Relaxed structures: Pnma CaTiO3(010) on Fm-3m NaCl(100)

1 cell of CaTiO3(010) on 2 of NaCl(100), with [100] along [001]; the film is strained by +3.5% and +2.0% in the plane and −1.4% along its normal. The learned potential PET-MAD placed the film on the substrate, for up to three pairs of terminations. DFT then relaxed up to 6 Å on each side of the interface, with the rest of the substrate held and the rest of the film rigid, and the same atoms of each slab alone.

The interface (10 Ca, 14 Cl, 14 Na, 30 O and 10 Ti atoms), relaxed in r2SCAN+rVV10:
78
Lattice="3.9255 3.9255 0 -3.9255 3.9255 0 0 0 50.4" pbc="T T F"
Cl -1.96 1.96 7.238
Cl -1.96 5.886 7.238
Na -3.922 3.925 7.344
Na 0.003 3.925 7.344
Na -1.952 1.968 10.052
Cl -3.923 3.925 10.083
Cl 0.002 3.925 10.083
Na -1.952 5.893 10.052
Na 0 0 12.85
Cl -1.963 1.963 12.85
Cl 1.963 1.963 12.85
Na 0 3.926 12.85
Cl 0 0 15.626
Na -1.963 1.963 15.626
Na 1.963 1.963 15.626
Cl 0 3.926 15.626
Na 0 0 18.402
Cl -1.963 1.963 18.402
Cl 1.963 1.963 18.402
Na 0 3.926 18.402
Na -1.977 1.981 21.13
Na -1.946 5.875 21.129
Cl -0.02 0.022 21.225
Cl 0.021 3.907 21.226
Cl -1.85 5.761 23.861
Cl 1.836 6.006 23.863
Na -0.085 0.088 24.286
Na 0.087 3.845 24.273
O -0.04 1.648 26.125
O 1.639 3.891 26.121
Ti -1.801 2.008 26.39
Ti 1.994 2.137 26.384
O -1.765 3.837 26.595
O -0.091 6.098 26.589
Ca -3.741 4.063 28.109
Ca 0.097 4.167 28.112
O 1.571 2.17 28.204
O 2.178 5.469 28.204
O -1.66 3.884 29.749
O 0.026 6.177 29.752
Ti -2.057 2.078 30.048
Ti 1.833 2.043 30.114
O 0.021 1.662 30.395
O 1.673 3.886 30.394
O -2.209 2.346 31.945
Ca -0.145 3.749 31.945
Ca 3.731 3.797 31.944
O -1.598 5.656 31.944
O -0.02 1.688 33.521
O 1.669 3.927 33.519
Ti 1.945 1.966 33.824
Ti 1.944 5.891 33.824
O -1.707 3.932 34.128
O -0.017 6.17 34.126
O 1.56 2.202 35.703
Ca -3.768 4.059 35.703
Ca 0.107 4.106 35.702
O 2.171 5.512 35.703
O -1.707 3.931 37.277
O -0.017 6.17 37.279
Ti 1.944 1.965 37.582
Ti 1.944 5.89 37.583
O -0.02 1.688 37.885
O 1.669 3.927 37.888
O -2.224 2.342 39.439
Ca -0.142 3.775 39.389
Ca 3.758 3.803 39.387
O -1.607 5.649 39.44
O -0.061 1.651 41.029
O 1.63 3.89 41.03
Ti -1.89 2.049 41.378
Ti 2.036 2.051 41.38
O -1.668 3.918 41.639
O -0.031 6.209 41.64
Ca 0.117 0.312 42.927
Ca 0.292 4.055 42.925
O 1.53 2.139 43.174
O 2.118 5.481 43.174

The strained slab of Pnma CaTiO3(010) alone (10 Ca, 30 O and 10 Ti atoms), relaxed in r2SCAN+rVV10:
50
Lattice="3.9255 3.9255 0 -3.9255 3.9255 0 0 0 30.24" pbc="T T F"
O 0.016 2.154 6.589
O 2.138 3.958 6.587
Ti 1.792 1.956 6.904
Ti 1.94 5.733 6.903
O -2.059 4.017 7.055
O 0.075 5.809 7.055
Ca -0.152 3.873 8.473
Ca -0.069 7.715 8.474
O -1.614 1.698 8.681
O 1.684 2.33 8.681
O -1.732 3.969 10.243
O 0.027 6.135 10.245
Ti -2.079 5.752 10.578
Ti 1.811 5.788 10.578
O 0.026 1.74 10.889
O 1.724 3.968 10.891
O -2.207 2.347 12.42
Ca -0.143 3.749 12.42
Ca 3.733 3.798 12.419
O -1.597 5.657 12.42
O -0.019 1.689 13.996
O 1.67 3.928 13.994
Ti 1.947 1.967 14.299
Ti 1.946 5.892 14.299
O -1.706 3.932 14.604
O -0.015 6.171 14.601
O 1.562 2.203 16.178
Ca -3.766 4.06 16.178
Ca 0.108 4.107 16.177
O 2.173 5.512 16.178
O -1.705 3.932 17.753
O -0.015 6.17 17.754
Ti 1.946 1.966 18.057
Ti 1.945 5.891 18.058
O -0.018 1.689 18.361
O 1.67 3.928 18.364
O -2.223 2.343 19.914
Ca -0.14 3.775 19.865
Ca 3.759 3.804 19.863
O -1.605 5.65 19.915
O -0.059 1.651 21.504
O 1.632 3.89 21.506
Ti -1.889 2.049 21.854
Ti 2.038 2.052 21.855
O -1.666 3.919 22.114
O -0.03 6.209 22.115
Ca 0.119 0.312 23.403
Ca 0.294 4.056 23.4
O 1.532 2.139 23.649
O 2.119 5.481 23.65

The interface (10 Ca, 14 Cl, 14 Na, 30 O and 10 Ti atoms), relaxed in r2SCAN+rVV10:
78
Lattice="3.9255 3.9255 0 -3.9255 3.9255 0 0 0 50.4" pbc="T T F"
Cl -1.96 1.96 7.087
Cl -1.96 5.886 7.087
Na -3.922 3.925 7.193
Na 0.003 3.925 7.193
Na -1.952 1.968 9.901
Cl -3.923 3.925 9.932
Cl 0.002 3.925 9.932
Na -1.952 5.893 9.901
Na 0 0 12.699
Cl -1.963 1.963 12.699
Cl 1.963 1.963 12.699
Na 0 3.926 12.699
Cl 0 0 15.475
Na -1.963 1.963 15.475
Na 1.963 1.963 15.475
Cl 0 3.926 15.475
Na 0 0 18.251
Cl -1.963 1.963 18.251
Cl 1.963 1.963 18.251
Na 0 3.926 18.251
Na -1.949 1.949 21.009
Na 1.95 1.976 21.009
Cl -0.014 3.939 21.05
Cl 0.014 7.836 21.05
Cl 1.893 2.018 23.758
Cl 2.019 5.817 23.758
Na -3.862 3.87 23.937
Na -0.054 3.988 23.937
O -0.389 4.084 26.232
O 0.161 7.461 26.232
Ca -1.849 2.232 26.504
Ca -1.692 5.999 26.504
O 0.294 1.946 27.806
O 1.947 4.218 27.806
Ti 0.076 0.076 28.055
Ti 0.08 3.999 28.054
O -2.005 3.632 28.398
O -0.292 5.845 28.398
O -0.252 0.364 29.982
O 0.365 3.671 29.982
Ca -2.095 5.72 30.04
Ca 1.797 5.754 30.041
O -1.973 3.638 31.543
O -0.284 5.876 31.541
Ti -0.008 3.915 31.846
Ti -0.009 7.84 31.846
O 1.956 4.194 32.148
O 0.265 1.955 32.151
Ca -1.795 2.083 33.725
Ca 2.079 2.13 33.724
O -0.393 4.151 33.725
O 0.218 7.461 33.725
O 0.266 1.955 35.3
O 1.956 4.193 35.301
Ti -0.009 3.914 35.604
Ti -0.01 7.84 35.605
O -1.973 3.637 35.908
O -0.284 5.876 35.91
O -0.236 0.37 37.484
O 0.374 3.68 37.484
Ca -2.098 5.698 37.484
Ca 1.778 5.746 37.484
O -1.924 3.647 39.02
O -0.271 5.92 39.014
Ti -0.095 3.787 39.323
Ti 3.792 3.827 39.324
O 0.282 1.993 39.671
O 1.999 4.206 39.666
O -0.376 4.187 41.218
O 0.255 7.457 41.22
Ca -1.82 1.99 41.394
Ca 1.996 2.102 41.399
O 0.08 1.859 42.838
O 1.867 3.999 42.842
Ti -3.77 3.921 42.997
Ti 0 4.079 42.999
O -1.999 3.719 43.314
O -0.2 5.847 43.326

The strained slab of Pnma CaTiO3(010) alone (10 Ca, 30 O and 10 Ti atoms), relaxed in r2SCAN+rVV10:
50
Lattice="3.9255 3.9255 0 -3.9255 3.9255 0 0 0 30.24" pbc="T T F"
O -0.426 4.097 6.584
O 0.174 7.424 6.584
Ca -1.835 2.271 6.828
Ca -1.653 6.013 6.829
O 0.325 1.946 8.113
O 1.948 4.25 8.113
Ti -3.841 4.005 8.38
Ti 0.084 4.007 8.38
O -2.009 3.595 8.735
O -0.329 5.841 8.735
O -0.249 0.371 10.312
O 0.371 3.673 10.311
Ca -2.097 5.72 10.374
Ca 1.798 5.752 10.376
O -1.971 3.64 11.873
O -0.282 5.879 11.871
Ti -0.005 3.918 12.176
Ti -0.006 7.843 12.176
O 0.268 1.958 12.481
O 1.958 4.196 12.478
Ca -1.793 2.085 14.055
Ca 2.081 2.132 14.054
O -0.39 4.153 14.055
O 0.22 7.463 14.055
O 0.268 1.957 15.63
O 1.958 4.196 15.631
Ti -0.007 3.917 15.935
Ti -0.007 7.842 15.935
O -1.97 3.64 16.238
O -0.282 5.879 16.241
O -0.234 0.372 17.814
O 0.377 3.682 17.814
Ca -2.096 5.7 17.814
Ca 1.78 5.749 17.814
O -0.269 5.923 19.345
O -1.922 3.65 19.351
Ti -0.092 3.79 19.653
Ti 3.794 3.829 19.654
O 0.285 1.995 20.001
O 2.002 4.208 19.996
O -0.374 4.19 21.549
O 0.258 7.459 21.55
Ca -1.818 1.992 21.724
Ca 1.998 2.105 21.73
O 0.082 1.861 23.168
O 1.869 4.002 23.173
Ti -3.768 3.923 23.327
Ti 0.002 4.082 23.329
O -1.997 3.722 23.644
O -0.198 5.849 23.656
